Relaxed surfaces of BaAu (Pnma)

Miller indices refer to the conventional cell with roughly a = 8.3 Å, b = 4.9 Å, c = 6.4 Å. A slab's termination, or an adsorbate's site, needn't be the most stable one. Unless it was free, the lattice is the bulk crystal's, which may come from another functional.

A (101) slab (8 Au and 8 Ba atoms), relaxed in RPBE:
16
Lattice="5.1124 0 0 0 10.8118 0 0 0 25.829" pbc="T T F"
Ba 1.278 7.626 8.094
Ba 1.278 3.324 9.321
Au 3.834 5.851 9.414
Au 1.278 10.593 9.923
Au 3.834 1.58 10.828
Au 1.278 6.319 11.176
Ba 3.834 8.814 11.222
Ba 3.834 4.494 12.679
Ba 1.278 0.917 13.15
Ba 1.278 7.408 14.607
Au 3.834 9.903 14.653
Au 1.278 3.83 15.001
Au 3.834 5.629 15.906
Au 1.278 10.371 16.415
Ba 3.834 2.086 16.508
Ba 3.834 8.596 17.735

A (101) slab with H added as an adsorbate (16 Au, 16 Ba and 1 H atoms), relaxed in RPBE with the first 16 atoms held:
33
Lattice="10.2248 0 0 0 10.8118 0 0 0 25.829" pbc="T T F"
Ba 1.278 7.626 6.844
Ba 6.391 7.626 6.844
Ba 1.278 3.324 8.071
Ba 6.391 3.324 8.071
Au 3.834 5.851 8.164
Au 8.947 5.851 8.164
Au 1.278 10.593 8.673
Au 6.391 10.593 8.673
Au 3.834 1.58 9.578
Au 8.947 1.58 9.578
Au 1.278 6.319 9.926
Au 6.391 6.319 9.926
Ba 3.834 8.814 9.972
Ba 8.947 8.814 9.972
Ba 3.834 4.494 11.429
Ba 8.947 4.494 11.429
Ba 1.278 0.895 11.902
Ba 6.391 0.93 11.895
Ba 6.391 7.467 13.325
Au 3.831 9.924 13.407
Au 8.95 9.924 13.407
Ba 1.278 7.347 13.551
Au 1.278 3.792 13.709
Au 6.391 3.854 13.742
Au 3.963 5.596 14.647
Au 8.818 5.596 14.647
Au 1.278 10.587 15.143
Au 6.391 10.401 15.158
Ba 3.853 2.123 15.274
Ba 8.928 2.123 15.274
H 1.278 7.73 16.247
Ba 3.692 8.574 16.467
Ba 9.089 8.574 16.467

A (101) slab with H added as an adsorbate (16 Au, 16 Ba and 1 H atoms), relaxed in RPBE with the first 16 atoms held:
33
Lattice="10.2248 0 0 0 10.8118 0 0 0 25.829" pbc="T T F"
Ba 1.278 7.626 6.844
Ba 6.391 7.626 6.844
Ba 1.278 3.324 8.071
Ba 6.391 3.324 8.071
Au 3.834 5.851 8.164
Au 8.947 5.851 8.164
Au 1.278 10.593 8.673
Au 6.391 10.593 8.673
Au 3.834 1.58 9.578
Au 8.947 1.58 9.578
Au 1.278 6.319 9.926
Au 6.391 6.319 9.926
Ba 3.834 8.814 9.972
Ba 8.947 8.814 9.972
Ba 3.834 4.494 11.429
Ba 8.947 4.494 11.429
Ba 1.29 0.926 11.885
Ba 6.378 0.926 11.885
Ba 1.323 7.396 13.387
Ba 6.346 7.396 13.387
Au 3.834 9.924 13.42
Au 8.947 9.871 13.36
Au 1.254 3.843 13.763
Au 6.414 3.843 13.763
Au 3.834 5.556 14.641
Au 8.947 5.63 14.655
Au 1.199 10.348 15.068
Au 6.47 10.348 15.068
Ba 8.947 2.101 15.253
Ba 3.834 2.098 15.439
Ba 8.947 8.554 16.466
Ba 3.834 9.09 16.704
H 3.834 0.637 17.5
